Relaxed structures: amorphous Si67Ca28Al5 oxide

A learned potential made each cell by melting and quenching, and DFT then relaxed it at 0 K.

A cell of the glass, with its volume free (Al2Ca10O63Si25), relaxed in r2SCAN+rVV10:
100
Lattice="11.1405 0 0 0 11.1405 0 0 0 11.1405" pbc="T T T"
Si 6.706 6.898 0.086
Si 1.737 7.312 0.072
O 10.979 10.251 0.192
O 6.528 8.465 0.276
O 4.15 10.695 0.455
O 4.545 4.502 0.599
O 0.666 6.212 0.599
O 3.263 2.036 0.919
Si 1.788 2.741 0.874
Si 7.361 2.055 1.199
O 7.004 3.689 1.209
O 2.038 8.44 1.178
Si 4.321 0.851 1.337
O 5.889 1.366 1.303
O 0.667 1.682 1.315
O 6.212 6.175 1.511
O 1.891 4.117 1.744
Si 5.754 4.622 1.666
Si 0.957 5.411 2.037
Ca 1.109 10.742 2.019
O 8.261 1.581 2.464
O 10.712 4.966 2.646
Ca 6.056 8.472 2.614
Si 2.471 8.006 2.747
O 3.91 0.493 2.942
O 1.791 6.499 2.917
O 4.021 7.958 2.896
O 5.222 4.158 3.108
O 8.036 7.385 3.169
O 10.285 11.031 3.202
Si 9.398 1.178 3.557
O 1.633 9.124 3.581
Ca 9.31 9 3.818
Al 9.921 4.243 3.966
O 10.145 2.512 4.099
O 8.3 4.847 4.142
O 7.203 9.866 4.072
Si 7.713 6.33 4.304
Si 4.405 0.614 4.48
O 5.963 1.042 4.521
Si 5.198 4.889 4.542
O 6.061 6.251 4.456
O 10.578 7.273 4.729
O 3.681 5.334 4.904
Si 7.138 0.009 5.005
O 8.589 0.794 4.964
O 3.518 1.748 5.256
O 4.279 10.381 5.372
O 10.654 4.626 5.564
Ca 0.912 8.879 5.559
O 5.83 3.944 5.683
O 3.579 7.923 5.67
Si 11.005 6.172 5.805
O 7.975 6.93 5.834
Si 3.075 6.421 5.909
O 1.471 6.465 5.994
O 9.476 9.125 6.321
Si 4.007 9.261 6.529
Ca 9.904 2.341 6.556
O 6.917 10.897 6.595
Si 3.49 2.19 6.817
Si 8.941 7.668 6.902
O 0.336 10.957 6.88
O 2.694 3.583 6.986
O 2.504 9.667 7.138
O 7.473 2.307 7.223
Si 6.205 3.364 7.16
O 10.291 6.728 7.21
O 3.537 6.02 7.433
O 4.939 2.378 7.49
Al 9.938 10.303 7.53
O 2.678 1.084 7.66
O 5.008 8.898 7.704
Si 7.381 0.719 7.836
Ca 6.123 6.802 7.788
Si 1.719 10.964 7.757
O 9.016 0.535 7.96
Si 2.773 4.731 8.119
O 6.573 4.55 8.159
O 8.129 7.701 8.267
O 10.995 2.54 8.475
O 1.253 4.979 8.593
O 10.306 9.341 8.918
O 6.552 0.461 9.131
Si 0.3 3.827 9.334
O 3.757 4.418 9.35
O 1.391 10.695 9.315
Ca 9.889 6.847 9.671
O 10.116 4.596 9.811
Ca 7.953 4.064 10.04
O 0.99 8.089 10.002
Si 0.349 9.61 9.982
Ca 5.457 9.928 9.975
O 5.536 6.346 10.103
O 1.268 3.205 10.515
Si 4.212 5.457 10.497
Ca 10.4 1.309 10.667
O 8.058 6.23 10.737
O 3.063 6.566 10.71
O 8.282 1.975 11.027

A cell of the glass, with its volume free (Al2Ca11O64Si25), relaxed in r2SCAN+rVV10:
102
Lattice="11.3725 0 0 0 11.3725 0 0 0 11.3725" pbc="T T T"
O 7.197 5.756 0.107
O 9.654 0.794 0.417
O 2.624 1.37 0.355
Ca 3.176 8.305 0.4
O 6.765 8.313 0.439
Si 6.083 6.866 0.453
Si 1.31 2.276 0.607
O 1.891 3.791 0.575
Si 6.809 9.862 0.853
Si 1.445 5.244 1.201
Ca 7.921 1.994 1.313
O 8.31 10.125 1.263
O 4.982 4.191 1.421
O 1.033 8.069 1.366
O 2.9 5.96 1.599
O 5.608 10.34 1.824
Al 9.713 11.023 1.782
O 5.292 6.749 1.865
O 0.605 1.929 2.017
Si 4.343 5.41 2.204
O 11.089 10.141 2.208
O 6.109 1.559 2.517
O 2.39 9.897 2.525
O 0.621 5.124 2.554
Si 0.889 9.143 2.564
Si 5.654 0.128 3.015
O 9.122 0.64 3.057
O 8.623 3.157 3.293
Si 0.966 1.928 3.623
Ca 6.422 3.831 3.624
O 4.16 0.21 3.692
Ca 10.261 4.692 3.781
O 4.329 5.045 3.78
Si 2.741 10.804 3.873
O 1.499 0.449 4.032
O 2.075 2.981 4.026
O 0.829 8.44 4.023
O 6.746 10.848 4.032
Si 9.273 1.858 4.07
O 7.36 8.171 4.19
O 10.864 2.229 4.307
Ca 2.08 5.188 4.441
O 9.556 6.559 4.634
O 6.981 5.676 4.9
Si 7.195 9.602 4.916
Si 8.032 6.869 5.012
O 2.926 7.173 5.068
O 2.781 9.82 5.142
Ca 3.891 2.548 5.292
Si 1.944 8.41 5.284
O 8.598 1.623 5.517
O 6.121 2.584 5.462
O 0.175 4.674 5.694
O 8.602 9.856 5.744
Ca 4.873 6.308 5.821
O 6.036 9.465 6.087
Si 7.226 1.887 6.378
O 3.352 4.527 6.603
Ca 10.802 6.801 6.642
O 8.234 7.421 6.598
O 1.096 8.321 6.642
O 3.141 1.159 6.688
O 6.704 0.481 7.023
Si 0.199 3.825 7.074
Si 8.714 8.91 7.091
O 0.804 2.318 7.231
Si 6.344 10.344 7.417
O 10.047 3.878 7.61
O 7.649 2.799 7.656
Si 2.211 1.654 7.845
O 5.267 6.867 7.927
O 10.062 8.73 7.907
Si 2.709 4.474 8.085
O 1.099 4.806 8.05
O 7.653 9.616 8.142
Ca 0.776 9.663 8.489
O 5.193 10.241 8.516
Si 8.902 3.25 8.561
O 2.851 2.942 8.728
O 1.958 0.444 8.944
O 3.347 5.456 9.209
Si 4.852 6.096 9.211
O 9.432 2.004 9.437
O 8.434 4.485 9.514
O 5.74 4.744 9.579
O 10.668 11.023 9.681
O 4.642 1.014 9.98
Si 5.158 10.855 10
Ca 9.064 9.475 10.092
O 1.463 8.366 10.251
Al 2.97 0.401 10.359
Si 10.398 1.07 10.357
Si 7.111 4.475 10.444
O 0.294 2.028 10.749
O 4.91 6.947 10.659
O 3.81 10.212 10.711
O 6.573 10.634 10.778
Ca 4.469 3.083 10.953
O 10.249 7.987 11.014
O 6.884 3.064 11.126
Si 0.389 7.639 11.228
O 0.745 6.03 11.349

A cell of the glass, with its volume free (Al2Ca10O63Si25), relaxed in r2SCAN+rVV10:
100
Lattice="11.2393 0 0 0 11.2393 0 0 0 11.2393" pbc="T T T"
Si 1.632 7.669 0.13
Si 5.299 0.032 0.46
O 0.578 6.582 0.634
O 9.166 6.951 0.65
Si 7.899 8.021 0.682
O 4.102 10.211 0.705
Ca 6.502 2.654 0.841
Ca 10.817 10.54 0.965
O 9.899 2.194 1.189
O 5.179 6.083 1.163
O 2.46 8.329 1.328
O 10.36 4.736 1.434
Si 10.455 6.329 1.422
O 1.651 10.907 1.517
Si 2.855 9.881 1.712
O 6.007 0.457 1.867
O 7.106 8.429 1.951
O 4.981 3.539 2.061
Si 9.584 3.543 2.189
O 8.003 3.723 2.156
Si 4.745 5.085 2.37
O 9.485 9.591 2.608
O 3.149 5.35 2.655
O 10.521 7.07 2.864
O 3.481 9.834 3.246
Ca 4.682 1.76 3.435
Ca 7.107 10.102 3.373
Si 10.41 8.593 3.45
O 0.576 9.349 3.65
O 10.016 3.626 3.774
O 5.482 5.41 3.8
O 0.948 4.845 3.919
Si 2.537 4.649 3.96
O 6.774 1.959 4.205
Ca 7.531 4.114 4.27
O 3.063 3.199 4.357
O 7.764 6.519 4.688
Si 3.458 10.47 4.739
Al 0.638 10.727 4.704
O 2.196 0.302 4.796
O 10.478 0.505 4.839
O 4.814 0.009 5.043
Si 11.111 4.337 5.045
O 9.851 8.216 4.99
O 3.152 5.6 5.314
O 6.526 8.88 5.362
Si 7.396 1.369 5.538
Al 4.942 5.371 5.464
O 9.975 5.457 5.541
Si 9.174 6.826 5.492
O 7.852 11.077 5.585
O 0.032 2.823 5.746
Si 6.861 7.416 5.807
Si 10.167 1.661 5.908
O 8.698 2.348 5.86
O 5.678 3.909 6.04
O 3.182 9.407 5.985
Ca 2.331 2.256 6.319
O 0.572 9.923 6.282
O 0.974 4.815 6.408
O 5.644 6.616 6.425
O 1.506 7.425 6.397
Si 2.082 5.939 6.6
Si 1.796 8.979 6.749
O 6.397 1.514 6.848
O 8.297 7.408 6.815
Ca 9.47 9.882 6.848
Ca 6.001 10.44 6.893
Si 5.607 2.892 7.309
O 10.316 0.993 7.414
O 4.11 2.517 7.691
O 2.996 5.814 7.901
O 1.551 1.56 8.316
O 10.539 8.516 8.45
O 1.894 9.203 8.362
O 6.497 3.461 8.524
O 7.902 10.187 8.562
Si 0.099 1.098 8.71
O 8.585 5.151 8.934
Ca 8.831 7.271 9.166
Si 0.475 9.303 9.18
O 0.041 10.865 9.414
Si 7.565 4.13 9.525
Si 3.278 5.792 9.526
O 4.829 6.299 9.696
Ca 3.206 2.31 9.776
O 10.713 2.067 9.872
O 2.433 7.04 10.147
Si 7.904 10.437 10.148
O 3.007 4.396 10.18
O 8.236 2.874 10.385
O 0.688 8.878 10.745
O 6.399 10.561 10.694
O 8.871 0.41 10.797
O 6.614 4.682 10.763
O 6.939 7.292 10.764
Si 9.452 1.944 10.862
Si 5.833 6.105 10.933
O 8.622 9.168 10.931
O 4.844 1.39 10.961

A cell of the glass, with its volume free (Al2Ca11O64Si25), relaxed in r2SCAN+rVV10:
102
Lattice="11.1193 0 0 0 11.1193 0 0 0 11.1193" pbc="T T T"
O 9.072 9.425 0.005
O 5.049 5.756 0.103
O 4.078 1.41 0.311
O 6.229 3.469 0.524
O 2.675 8.054 0.519
O 0.587 9.631 0.538
O 7.565 5.915 0.701
Si 1.122 8.058 0.769
Si 8.537 10.74 0.834
Si 6.298 4.999 0.969
O 8.939 3.056 1.252
O 7.097 10.296 1.332
O 10.721 4.866 1.614
O 5.757 8.079 1.645
O 4.396 10.403 1.697
Al 4.258 1.177 2.047
Ca 3.864 6.782 2.009
Si 5.76 9.632 2.017
O 9.637 11.056 2.011
O 2.254 5.156 2.065
O 0.659 7.282 2.135
Si 9.921 3.653 2.357
O 5.79 5.162 2.55
Si 0.819 5.687 2.494
O 4.284 2.982 2.566
O 10.815 2.355 2.923
O 2.741 1.01 3.052
O 5.719 1.024 3.1
Si 9.916 0.964 3.21
Si 5.223 3.902 3.465
O 8.901 4.101 3.55
Ca 2.259 3.386 3.583
O 8.472 1.514 3.665
O 6.052 9.682 3.663
O 0.458 5.158 3.957
Si 5.76 0.046 4.331
O 6.513 3.304 4.264
O 4.166 6.928 4.283
Si 8.057 2.907 4.414
Ca 6.374 7.555 4.43
O 10.717 0.283 4.46
Si 2.789 0.554 4.587
O 4.169 4.441 4.603
O 8.63 7.36 4.695
O 1.956 10.26 4.848
O 4.278 0.029 5.065
O 10.857 8.808 5.106
Ca 9.777 5.349 5.274
Si 0.411 10.237 5.309
O 6.84 0.281 5.516
O 2.258 1.777 5.513
Si 4.143 5.907 5.552
Si 9.415 8.302 5.703
O 8.75 2.947 5.842
Ca 10.973 2.072 6.133
O 5.741 5.943 6.082
O 8.677 9.65 6.214
O 6.091 8.99 6.385
O 0.116 4.202 6.517
Si 7.165 10.154 6.564
O 3.415 7.219 6.666
O 3.402 4.886 6.833
O 0.406 10.787 6.84
Ca 3.871 9.479 6.859
O 9.842 7.346 6.975
O 6.163 3.55 7.241
O 8.009 5.567 7.192
Ca 4.094 2.571 7.343
Si 6.434 5.114 7.314
Si 2.842 6.155 7.739
O 4.559 0.338 7.875
Ca 7.913 2.25 7.986
Si 0.359 4.735 7.983
O 1.27 6.072 7.971
O 7.201 10.892 8.02
Si 9.042 6.475 8.095
O 10.175 1.829 8.152
Si 0.957 10.505 8.384
O 2.272 9.636 8.512
O 10.116 5.355 8.649
O 5.944 5.715 8.771
Si 5.783 0.04 8.9
O 0.956 3.536 8.935
O 1.279 0.859 9.072
O 10.774 9.826 9.128
Si 0.199 2.091 9.236
O 3.459 6.198 9.231
O 8.479 7.207 9.367
O 6.146 1.491 9.551
O 4.361 3.677 9.58
Si 4.676 5.252 9.707
O 8.549 3.41 9.841
O 5.489 9.866 9.835
Al 5.187 2.475 10.643
Ca 6.755 7.921 10.643
Si 10.564 9.126 10.552
O 10.729 2.142 10.749
Ca 3.357 10.23 10.744
Ca 9.436 5.517 10.833
O 11.054 7.544 10.751
Si 9.096 2.38 10.903
O 8.453 0.885 10.967

A cell of the glass, with its volume free (Al2Ca10O63Si25), relaxed in r2SCAN+rVV10:
100
Lattice="10.908 0 0 0 10.908 0 0 0 10.908" pbc="T T T"
Si 6.864 5.28 0.052
O 9.839 2.865 0.15
Si 3.448 7.429 0.258
O 5.579 4.428 0.606
O 7.122 10.646 0.63
O 2.194 1.792 0.702
O 6.921 6.78 0.709
O 8.216 4.754 0.835
O 4.824 8.129 0.769
O 7.21 2.405 0.854
Si 5.645 2.822 0.879
Si 8.625 3.182 1.104
Ca 9.362 7.015 1.127
O 1.092 9.957 1.168
O 2.6 6.847 1.501
O 4.158 10.745 1.511
O 0.08 5.604 1.63
Ca 0.644 2.785 1.774
Si 6.069 7.691 1.756
O 4.901 2.408 2.27
Si 1.49 5.818 2.31
O 7.082 8.812 2.327
Si 7.333 10.454 2.27
Si 4.701 0.771 2.641
O 8.724 0.115 2.742
O 9.03 3.032 2.698
O 2.198 4.427 2.669
Si 0.882 10.067 2.77
O 5.494 6.839 2.973
O 6.189 0.313 3.095
O 0.309 0.605 3.134
O 10.747 8.83 3.141
O 6.767 4.26 3.499
O 1.295 6.766 3.671
O 2.194 9.721 3.655
O 3.773 0.974 3.986
Ca 3.708 3.529 4.022
Si 8.113 3.513 3.987
Al 9.722 0.592 4.133
Al 6.035 5.691 4.201
Ca 3.535 7.508 4.254
Si 0.036 7.66 4.265
O 9.523 6.925 4.436
Si 3.252 10.465 4.728
O 4.414 9.392 4.829
O 7.777 2.168 4.856
O 9.019 4.48 4.902
O 4.502 5.463 4.977
O 9.273 10.165 5.19
O 10.388 1.799 5.295
O 7.129 6.264 5.422
Si 8.728 5.962 5.552
O 0.587 8.081 5.737
O 2.728 3.154 5.989
O 2.593 0.044 6.101
O 1.228 5.545 6.103
Si 7.488 2.105 6.492
Si 8.478 10.076 6.546
Si 1.424 7.05 6.696
O 2.959 7.517 6.69
O 7.253 9.016 6.718
Si 10.375 2.244 6.811
Si 1.811 4.176 6.765
O 7.742 0.563 6.927
O 6.071 2.671 6.889
Ca 4.092 1.526 7.127
Ca 4.874 6.003 7.15
O 9.181 6.055 7.071
O 8.845 2.803 7.219
O 0.449 3.455 7.351
Ca 2.682 9.627 7.809
O 9.519 9.631 7.771
O 4.839 10.234 7.808
O 10.738 1.056 7.869
O 2.83 4.877 7.915
Si 6.063 9.215 7.857
O 0.85 7.279 8.22
O 5.721 7.704 8.246
Ca 8.083 7.303 8.595
Si 10.252 10.721 8.747
Ca 9.206 4.187 9.03
O 3.129 0.943 9.17
O 6.893 9.829 9.19
O 7.09 5.244 9.389
O 0.706 10.042 9.391
Si 2.715 4.99 9.537
Si 0.29 6.634 9.607
O 9.691 6.214 9.766
O 9.17 0.224 9.875
O 1.181 5.306 9.907
O 3.169 3.582 10.036
O 3.635 6.254 10.038
Si 8.046 10.029 10.336
Si 3.176 1.983 10.404
O 2.789 8.76 10.368
Ca 4.875 10.477 10.395
O 8.741 8.64 10.604
O 4.873 1.925 10.676
Si 1.223 9.218 10.694
O 0.494 7.778 10.762

A cell of the glass, with its volume free (Al2Ca10O63Si25), relaxed in r2SCAN+rVV10:
100
Lattice="11.3567 0 0 0 11.3567 0 0 0 11.3567" pbc="T T T"
O 10.333 3.22 0.035
O 9.118 5.468 0.05
O 8.74 11.183 0.101
Si 0.218 2.134 0.194
Si 7.601 6.181 0.335
O 3.797 9.03 0.41
Si 10.202 10.85 0.541
O 0.504 7.512 0.567
O 1.44 2.993 0.706
O 6.427 2.577 0.774
O 11.069 0.825 1.029
Si 9.75 4.344 1.067
Ca 1.685 5.433 1.088
O 10.501 9.653 1.585
O 7.396 6.693 1.799
Si 0.314 8.54 1.81
Si 3.228 8.764 1.903
O 8.555 3.735 1.956
O 10.895 4.993 1.979
O 3.579 3.858 2.143
O 1.74 9.383 2.055
Si 7.142 3 2.184
O 3.037 7.146 2.196
O 4.418 9.282 2.86
O 6.182 4.074 2.99
O 7.389 1.714 3.077
O 11.299 7.709 3.146
Si 4.579 4.177 3.309
Al 11.199 6.014 3.381
O 1.595 5.5 3.623
Si 2.894 6.533 3.742
Ca 6.568 6.724 3.789
O 4.355 5.718 3.85
O 6.283 10.897 3.882
Si 5.087 9.861 4.22
Si 7.112 0.826 4.391
O 9.94 5.766 4.56
Ca 1.797 3.244 4.749
O 4.3 3.278 4.677
O 2.777 7.589 4.873
O 3.942 10.76 4.909
O 5.756 8.597 5.014
O 8.495 0.432 5.083
O 11.003 3.359 5.227
O 6.266 1.735 5.444
Si 10.231 4.632 5.699
O 2.113 1.275 5.751
Si 5.401 3.01 5.876
O 7.54 6.682 5.899
O 6.28 4.363 6.034
O 10.626 10.572 5.98
Si 2.867 11.261 5.976
O 8.386 9.346 6.05
O 1.831 9.993 6.155
Si 9.022 10.842 6.298
Ca 9.813 7.582 6.352
Al 6.769 8.796 6.514
O 8.848 4.432 6.594
Si 7.428 5.287 6.699
O 11.149 5.626 6.707
O 2.01 4.153 6.844
Ca 2.526 7.787 6.953
Si 0.423 10.078 6.967
O 5.928 10.26 7.066
O 4.689 2.704 7.272
O 3.561 11.325 7.46
O 0.209 8.6 7.55
Si 0.889 4.888 7.705
O 8.852 0.07 7.755
Ca 1.459 2.115 7.866
O 6.969 8.151 8.106
O 3.934 6.56 8.198
Si 4.922 10.782 8.153
O 0.685 11.162 8.179
O 7.293 5.526 8.322
O 0.088 3.825 8.604
O 1.383 6.154 8.645
O 9.378 6.967 8.668
Si 4.623 2.177 8.791
O 5.52 0.777 8.922
Si 7.763 7.056 8.903
Ca 9.388 4.374 9.142
O 3.145 2.089 9.346
O 4.499 9.71 9.304
Si 2.911 6.408 9.379
Ca 7.891 0.562 9.603
O 2.458 8.035 9.746
O 5.327 3.214 9.843
Ca 11.234 7.845 9.76
Si 0.804 11.176 9.803
O 7.913 2.873 9.898
O 0.543 1.399 10.088
Si 3.268 9.344 10.285
O 2.236 10.606 10.278
O 7.47 7.247 10.486
O 11.022 10.257 10.493
O 3 5.441 10.645
Si 6.676 3.425 10.723
O 6.614 4.949 11.242
Ca 3.491 3.255 11.313
